Relaxed surfaces of S2O5F2 (P-421c)

Miller indices refer to the conventional cell with roughly a = 7.5 Å, c = 9.3 Å. A slab's termination, or an adsorbate's site, needn't be the most stable one. Unless it was free, the lattice is the bulk crystal's, which may come from another functional.

A (101) slab (16 F, 40 O and 16 S atoms), relaxed in r2SCAN+rVV10:
72
Lattice="7.4122 0 0 0 11.7285 0 0 0 27.3744" pbc="T T F"
O 3.568 0.046 6.723
O 4.776 2.033 7.644
S 4.4 0.678 7.669
F 5.684 11.557 7.807
F 6.624 8.624 8.695
F 1.813 10.88 8.892
O 5.024 6.859 8.956
O 3.878 9.699 9.106
O 3.805 0.451 9.167
O 7.305 6.544 9.648
S 6.031 7.556 9.644
S 3.154 10.777 9.653
F 4.372 4.104 9.765
O 2.091 5.763 10.193
S 1.227 6.818 10.536
O 1.554 8.19 10.484
O 6.628 11.402 10.512
O 2.1 2.553 10.707
O 5.891 8.15 10.916
O 5.268 2.297 11.026
O 2.889 10.967 11.023
S 4.978 3.675 11.111
O 5.902 4.662 11.512
F 0.635 6.525 11.927
S 6.855 11.603 11.886
S 2.374 2.957 12.028
O 3.693 3.916 12.054
O 0.187 0.934 12.445
O 0.046 10.187 12.4
O 3.534 6.962 12.546
F 5.499 11.55 12.613
F 2.972 1.753 12.783
O 1.471 3.609 12.89
O 4.618 9.04 13.423
S 4.329 7.664 13.477
F 5.658 6.898 13.631
F 1.952 10.73 13.743
S 0.623 9.964 13.898
O 0.912 8.587 13.951
O 5.177 2.29 14.485
F 6.678 4.147 14.591
F 1.793 6.078 14.762
O 7.24 10.666 14.828
O 3.893 4.965 14.929
O 3.752 7.441 14.975
O 7.399 1.983 15.321
S 6.08 2.942 15.346
F 4.341 11.103 15.447
S 3.149 6.025 15.488
O 2.196 1.238 15.863
S 1.272 2.224 16.263
O 1.562 3.603 16.348
O 6.595 6.661 16.351
O 2.185 9.478 16.458
O 5.806 3.347 16.668
S 4.933 10.809 16.838
O 2.922 6.226 16.863
O 5.26 9.438 16.891
O 5.797 0.137 17.182
F 0.666 1.795 17.609
S 6.86 6.851 17.721
S 2.325 10.072 17.731
O 3.598 11.083 17.727
O 0.099 5.449 18.208
O 0.172 7.929 18.269
O 1.318 10.769 18.419
F 5.519 6.748 18.483
F 2.918 9.003 18.679
F 1.978 6.071 19.567
O 1.07 3.866 19.731
S 0.694 5.221 19.706
O 7.274 5.853 20.652

A (211) slab (32 F, 80 O and 32 S atoms), relaxed in r2SCAN+rVV10 with the first 75 atoms held:
144
Lattice="11.7285 0 0 -2.3597 13.6722 0 0 0 29.1493" pbc="T T F"
F 7.66 2.484 11.26
O 6.071 7.265 11.561
O 6.838 0.281 11.657
S 4.13 10.951 11.736
O 2.455 2.546 11.815
S 2.488 8.624 11.844
O 5.51 11.151 11.929
O 10.205 0.978 12.045
S 1.734 3.748 11.973
O 3.91 9.376 12.056
O 1.126 13.416 12.092
O 5.476 2.275 12.227
O 0.354 3.842 12.235
O 7.088 5.066 12.194
O 1.437 9.486 12.221
F 8.049 12.283 12.303
O 2.704 7.331 12.357
S 6.462 6.289 12.502
F 3.383 11.537 12.949
F 2.481 4.611 13.007
F 7.678 9.257 12.965
O -1.224 10.609 13.028
S 8.06 13.651 13.012
F 9.543 3.716 13.42
F 5.248 5.996 13.404
O 7.432 6.962 13.613
O 10.453 6.476 13.69
S 5.707 2.187 13.83
O 6.638 13.534 13.784
O 9.111 13.639 13.953
F 5.231 0.739 14.05
O 7.089 2.231 14.111
S 7.201 8.459 14.193
O 5.82 8.698 14.35
S -0.597 10.385 14.269
O 4.738 3.056 14.365
F 0.616 11.329 14.374
O 1.386 2.438 14.675
O -0.207 9.126 14.771
S -0.554 6.124 14.85
O 7.139 11.391 14.93
S 9.532 3.797 14.959
O 0.826 6.324 15.044
S 6.418 12.593 15.087
O -0.774 4.549 15.17
O 8.17 8.589 15.206
O 3.16 9.824 15.159
O 2.404 0.239 15.308
O 8.481 4.66 15.335
O -1.568 11.121 15.341
O 5.038 12.687 15.349
F 3.365 7.456 15.418
O 9.748 2.504 15.471
S 1.777 1.462 15.616
F 2.993 4.43 16.079
O 5.82 5.782 16.143
F 10.427 6.71 16.063
S 3.376 8.824 16.126
F 7.166 13.456 16.121
F 0.564 1.169 16.519
F 2.499 12.561 16.535
O 2.748 2.135 16.727
O 5.769 1.649 16.805
O 1.954 8.707 16.898
S -1.337 11.032 16.944
O 4.427 8.812 17.067
F 9.915 9.584 17.164
O 0.044 11.077 17.226
S 2.517 3.633 17.307
S 6.447 5.559 17.383
O 1.135 3.871 17.464
F 7.66 6.502 17.488
O 9.423 11.902 17.479
O 6.071 11.283 17.79
O 6.838 4.3 17.885
O 10.606 6.454 6.733
F 7.413 13.199 7.279
O 10.712 2.311 7.463
S -0.52 6.304 7.993
F 0.64 7.314 8.101
O -0.068 5.081 8.535
O -1.053 12 8.493
S 11.173 2.055 8.769
S 7.121 13.431 8.781
O 8.399 0.661 8.868
O 3.212 5.901 9.016
O 10.179 7.015 9.031
F 3.323 3.516 9.114
O 10.861 0.508 9.168
O 0.76 2.264 9.224
O -0.232 9.781 9.294
O 7.19 12.187 9.433
S -0.743 11.076 9.513
F 3.01 0.312 9.822
F 10.21 2.741 9.761
O 5.808 1.757 9.916
S 3.383 4.832 9.915
F 2.507 8.545 10.304
F 9.749 10.948 10.421
S 10.389 6.965 10.646
O 3.414 11.3 10.573
O 0.289 11.741 10.572
O 1.964 4.706 10.681
O 4.444 4.716 10.838
F 9.895 5.518 10.87
O 0.037 7.003 10.951
S 0.143 13.276 11.094
S 6.441 1.539 11.152
O 9.414 7.843 11.153
O -1.224 13.582 11.251
S 6.517 1.278 17.942
O 10.033 4.724 18.007
O 2.504 6.569 18.043
O 7.902 1.475 18.099
S 2.512 12.624 18.073
S 1.713 7.731 18.17
O 3.486 3.76 18.319
O 3.94 13.377 18.257
O 0.321 7.742 18.372
O 5.493 6.308 18.462
O 7.072 9.11 18.511
O 1.467 13.474 18.489
O 2.746 11.324 18.559
F 10.598 2.509 18.706
S 6.454 10.348 18.773
F 5.802 1.848 19.182
S 10.345 3.967 19.151
F 7.708 13.343 19.238
F 2.365 8.614 19.253
F 5.236 10.096 19.685
O 8.905 3.738 19.871
O 7.419 11.049 19.871
O -0.414 4.307 20.114
S 5.761 6.259 20.061
F 5.176 4.857 20.335
O 7.145 6.203 20.328
S 7.185 12.556 20.46
O 4.876 7.214 20.595
O 5.803 12.814 20.576
S 8.734 2.986 21.291
O 9.651 1.917 21.387
O 7.344 2.874 21.475
O 8.128 12.662 21.495
F 9.246 4.124 22.205

A (100) slab (16 F, 40 O and 16 S atoms), relaxed in r2SCAN+rVV10:
72
Lattice="7.4122 0 0 0 9.0894 0 0 0 29.159" pbc="T T F"
O 6.605 7.078 6.574
F 6.73 3.497 7.127
O 0.087 0.173 7.397
S 6.83 8.033 7.581
F 5.483 8.333 8.272
O 5.033 2.408 8.413
S 6.071 3.351 8.517
O 1.605 4.295 8.846
O 0.121 7.195 8.785
O 5.929 4.649 9.055
O 7.273 2.57 9.26
F 1.963 8.515 9.537
S 1.22 3.31 9.776
S 0.685 7.894 10.137
O 2.031 2.251 10.226
O 4.451 6.869 10.429
O 7.238 8.943 10.525
F 4.434 0.796 10.839
F 0.622 4.012 11.011
O 1.068 6.817 10.959
O 3.587 4.634 11.157
S 4.285 5.841 11.375
O 5.946 2.28 11.947
F 5.674 5.478 11.94
S 5.021 1.246 12.189
O 2.152 0.09 12.539
O 3.693 6.595 12.681
O 3.718 2.008 12.774
O 5.281 0.087 12.95
S 2.408 1.229 13.331
F 1.786 5.336 13.385
O 1.487 2.259 13.599
S 3.127 5.808 13.981
O 3.917 4.666 14.228
O 6.567 6.805 14.246
F 6.701 3.8 14.488
F 2.995 0.744 14.671
O 2.861 6.829 14.913
O 0.21 8.968 14.931
S 6.834 7.826 15.178
O 5.193 2.286 15.56
S 6.114 3.316 15.828
F 5.492 8.298 15.774
O 1.575 4.458 16.209
O 0.012 2.537 16.385
O 7.399 7.039 16.478
O 5.858 4.455 16.62
S 1.315 3.298 16.97
O 2.239 2.264 17.212
F 1.968 8.156 17.219
S 0.579 7.793 17.784
O 7.294 9 18.002
F 4.328 0.532 18.148
O 4.774 6.817 18.2
F 0.728 3.749 18.32
O 3.532 4.691 18.634
O 0.745 6.765 18.73
O 5.737 2.294 18.933
S 4.391 5.74 19.022
S 4.926 1.235 19.383
F 5.669 5.119 19.622
O 3.567 1.975 19.899
O 2.223 8.985 20.104
O 5.312 0.249 20.313
O 3.827 6.439 20.374
S 2.365 1.194 20.642
O 1.327 2.136 20.746
F 1.777 5.301 20.887
S 3.124 5.601 21.578
O 3.793 4.372 21.762
F 3.024 1.047 22.032
O 2.899 6.557 22.585

A (201) slab (32 F, 80 O and 32 S atoms), relaxed in r2SCAN+rVV10 with the first 83 atoms held:
144
Lattice="7.4122 0 0 0 19.6317 0 0 0 30.2201" pbc="T T F"
F 5.628 10.806 11.281
O 7.214 14.748 11.326
O 1.56 19.62 11.413
O 1.486 7.404 11.573
O 2.22 17.21 11.57
S 6.827 3.554 11.679
S 1.299 18.266 11.708
O 5.852 19.47 11.781
O 0.199 4.711 11.869
F 4.405 15.476 11.865
F 3.007 5.608 11.992
F 5.49 3.767 12.414
O 3.706 11.7 12.401
O 0 2.345 12.589
F 1.784 10.278 12.576
F 6.713 8.437 12.997
O 3.905 9.334 13.121
F 0.699 18.201 13.125
O 2.146 14.206 13.208
S 3.121 10.491 13.311
S 5.005 15.411 13.282
O 5.192 6.642 13.416
O 5.926 16.467 13.42
O 5.266 14.056 13.576
F 1.922 3.239 13.709
O 3.507 18.929 13.664
O 4.562 1.558 13.872
O 6.556 11.365 13.869
S 0.585 2.573 14.085
S 6.113 7.492 14.056
O 3.706 15.908 14.117
S 4.291 0.257 14.337
O 0 6.553 14.305
S 2.407 14.969 14.366
O 0.856 1.272 14.549
O 2.85 11.097 14.553
F 5.628 19.222 14.713
O 7.214 3.533 14.758
O 1.56 8.405 14.845
O 2.22 5.995 15.001
O 1.486 15.82 15.005
S 1.299 7.051 15.139
S 6.827 11.97 15.11
O 5.852 8.255 15.213
F 4.405 4.261 15.297
O 0.199 13.128 15.3
F 3.007 14.025 15.424
O 3.706 0.485 15.833
F 5.49 12.184 15.845
O 0 10.762 16.021
F 1.784 18.694 16.008
F 6.713 16.854 16.429
O 2.146 2.991 16.64
F 0.699 6.986 16.557
O 3.905 17.751 16.553
S 5.005 4.196 16.714
S 3.121 18.908 16.743
O 5.192 15.058 16.848
O 5.926 5.251 16.852
O 5.266 2.841 17.008
O 3.507 7.714 17.095
F 1.922 11.656 17.14
O 6.556 0.15 17.3
O 4.562 9.975 17.304
O 3.706 4.693 17.549
S 0.585 10.989 17.516
S 6.113 15.909 17.487
O 0 14.97 17.736
S 2.407 3.754 17.798
S 4.291 8.674 17.769
O 0.856 9.688 17.981
O 2.85 19.513 17.984
F 5.628 8.007 18.145
O 7.214 11.95 18.19
O 1.56 16.822 18.277
O 1.486 4.605 18.437
O 2.22 14.412 18.433
S 6.827 0.755 18.542
S 1.299 15.467 18.571
O 5.852 16.672 18.645
O 0.199 1.912 18.732
F 4.405 12.677 18.728
F 3.007 2.809 18.856
O 3.499 2.273 6.716
O 4.684 4.456 7.02
O 6.459 14.358 6.983
S 4.338 3.155 7.427
F 5.644 2.395 7.759
S 6.753 14.907 8.243
F 4.447 7.222 8.476
O 0.116 16.064 8.464
O 3.785 3.341 8.945
F 5.431 15.066 9.02
F 1.8 2.014 9.102
O 7.37 13.659 9.094
F 6.666 19.577 9.537
O 3.88 0.939 9.575
S 3.164 2.129 9.821
O 2.172 5.824 9.76
S 5.03 7.041 9.896
O 5.265 5.662 10.086
O 5.981 8.055 10.109
O 5.154 17.794 10.063
O 3.511 10.519 10.214
F 1.897 14.514 10.201
O 6.556 2.949 10.437
O 4.573 12.77 10.438
S 0.571 13.824 10.589
S 6.088 18.667 10.646
O 3.728 7.506 10.733
S 2.415 6.561 10.936
S 4.29 11.47 10.905
O 7.409 17.757 10.885
O 0.866 12.509 10.995
O 2.937 2.695 11.09
F 5.486 0.956 19.278
O 3.727 8.907 19.269
F 1.769 7.556 19.548
O 7.411 19.187 19.468
O 5.417 3.898 19.929
F 6.757 5.876 20.004
O 3.873 6.535 19.995
F 0.713 15.407 19.991
O 2.223 11.307 20.078
S 3.146 7.724 20.222
S 4.972 12.714 20.159
O 5.827 13.827 20.259
O 5.293 11.397 20.546
F 1.929 0.472 20.566
S 6.188 4.684 20.806
O 3.608 13.193 20.925
O 0.158 3.84 20.975
S 0.592 19.438 20.96
S 2.352 12.198 21.166
O 0.872 18.149 21.448
O 2.965 8.345 21.469
O 7.229 0.777 21.63
O 2.424 3.424 21.652
O 1.323 13.021 21.657
S 1.369 4.309 21.938
O 1.473 5.716 21.941
O 5.764 5.162 22.061
F 2.938 11.399 22.352
F 0.745 3.886 23.29

A (301) slab (40 F, 100 O and 40 S atoms), relaxed in r2SCAN+rVV10:
180
Lattice="7.4122 0 0 0 28.2575 0 0 0 28.6116" pbc="T T F"
O 3.476 3.176 6.703
O 3.946 5.633 6.704
S 3.981 4.354 7.289
F 6.588 20.38 7.409
F 5.432 4.074 7.741
O 6.661 24.059 7.683
F 4.465 8.45 8.054
O 4.909 19.085 8.517
O 3.322 4.564 8.763
S 6.014 19.917 8.77
S 6.871 24.693 8.92
F 1.77 2.78 9.091
O 4.812 13.79 9.069
O 0.096 25.94 9.095
O 7.214 18.916 9.187
O 1.611 20.627 9.176
O 3.72 11.549 9.264
S 5.119 8.142 9.418
O 5.204 6.737 9.541
O 2.116 7.302 9.453
O 6.199 9.025 9.596
O 5.999 21.043 9.621
O 4.042 2.376 9.704
F 5.523 24.747 9.669
F 6.723 0.992 9.804
S 3.024 3.347 9.789
S 4.491 12.616 9.774
S 1.206 19.451 9.837
O 0.191 23.563 9.834
O 1.977 18.282 9.976
O 6.817 4.24 10.28
F 5.8 12.02 10.335
F 4.386 16.695 10.298
O 3.948 8.716 10.369
S 2.545 7.93 10.639
O 5.06 27.76 10.67
O 2.62 3.991 10.974
F 1.996 24.647 10.957
S 6.064 0.402 11.07
O 3.854 13.146 11.171
F 0.66 19.833 11.226
S 0.729 23.856 11.337
O 1.785 8.838 11.4
O 4.408 22.816 11.405
S 6.917 4.978 11.474
O 3.609 20.446 11.524
O 7.297 27.716 11.545
O 1.606 1.245 11.621
O 0.168 6.215 11.614
F 3.093 6.845 11.59
F 1.863 11.895 11.583
S 4.938 16.933 11.716
O 5.815 18.034 11.666
O 2.109 15.612 11.777
O 1.127 22.596 11.822
O 5.89 1.454 11.995
O 7.256 24.732 11.997
F 5.499 5.141 12.06
S 4.259 21.579 12.058
S 1.225 0.042 12.251
O 3.931 10.94 12.313
S 3.214 12.153 12.286
O 5.267 15.672 12.258
F 6.7 10.02 12.351
O 3.603 17.506 12.412
O 2.054 27.173 12.406
O 0.076 3.914 12.557
F 5.647 21.13 12.561
F 4.509 25.591 12.576
S 2.312 16.578 12.782
O 6.444 13.004 12.921
O 5.262 8.229 13.021
O 1.353 17.507 13.228
O 2.972 12.977 13.402
S 6.152 9.193 13.531
O 3.613 21.962 13.495
F 0.624 0.394 13.624
F 1.943 4.979 13.61
F 1.743 20.507 13.813
O 0.088 8.354 13.859
O 3.497 1.001 14.045
O 4.594 3.249 13.958
S 0.607 4.333 14.029
F 2.91 15.874 14.016
O 2.162 24.523 14.027
S 5.081 25.614 14.007
S 6.762 13.75 14.072
O 0.176 14.892 14.098
O 6.057 26.626 14.076
O 1.56 10.333 14.198
O 5.266 24.276 14.414
O 2.351 7.983 14.535
O 3.883 19.717 14.513
S 3.055 20.859 14.54
S 4.313 2.019 14.582
O 7.203 5.351 14.567
S 1.375 8.995 14.605
O 5.868 10.087 14.585
F 6.616 18.735 14.596
O 0.888 3.103 14.653
F 5.449 14.102 14.798
O 3.794 26.255 14.753
F 5.649 1.373 15.002
F 4.33 5.958 14.988
O 7.319 12.647 15.117
S 2.446 25.416 15.081
O 6.678 21.632 15.21
O 5.059 17.102 15.383
O 1.556 26.38 15.591
O 2.738 21.605 15.691
S 6.018 18.031 15.83
F 0.803 9.019 16.036
O 3.782 2.437 16.054
F 1.941 13.48 16.051
O 5.76 7.437 16.205
O 7.309 17.103 16.2
S 6.92 22.456 16.325
O 0.225 23.669 16.299
F 2.994 24.589 16.261
S 4.931 6.31 16.36
O 1.561 18.937 16.354
F 1.793 1.211 16.551
O 2.184 4.898 16.617
O 3.55 9.877 16.614
S 0.553 13.03 16.554
O 4.833 12.013 16.79
O 5.815 18.998 16.834
O 2.109 16.575 16.946
S 1.232 17.676 16.896
O 3.875 0.136 16.997
O 5.312 5.106 16.99
F 5.569 22.714 17.028
F 6.799 27.764 17.022
S 3.211 1.374 17.138
O 3.591 6.893 17.066
O 7.316 14.163 17.088
O 0.702 11.793 17.207
O 5.492 25.771 17.212
S 4.435 10.753 17.274
F 4.366 14.776 17.386
O 0.148 21.463 17.441
S 2.358 5.95 17.542
O 6.326 2.36 17.638
F 5.703 9.962 17.654
O 1.354 6.849 17.942
S 6.251 26.68 17.972
O 0.242 25.893 18.242
O 3.111 2.112 18.331
F 0.68 17.914 18.314
F 2.094 22.589 18.276
O 5.683 16.327 18.636
S 6.731 3.005 18.823
F 3.016 5.36 18.808
O 3.897 11.046 18.778
S 4.912 15.159 18.775
S 0.785 21.993 18.837
O 0.336 3.976 18.908
F 1.817 9.862 18.942
O 2.293 13.566 18.99
O 2.493 25.584 19.015
O 1.498 27.872 19.07
S 1.413 26.467 19.193
O 5.822 27.307 19.158
O 0.014 23.06 19.347
O 5.318 13.982 19.435
O 3.508 15.693 19.425
F 5.476 3.572 19.52
O 3.802 8.67 19.517
O 1.106 20.819 19.543
S 3.165 9.916 19.691
O 7.028 1.787 19.849
S 2.307 14.692 19.842
O 1.203 15.524 20.094
F 0.759 26.159 20.558
F 1.726 2.278 20.87
O 2.954 10.551 20.928
F 2.882 14.23 21.202
S 0.275 1.997 21.322
O 0.24 0.719 21.907
O 7.183 3.175 21.909
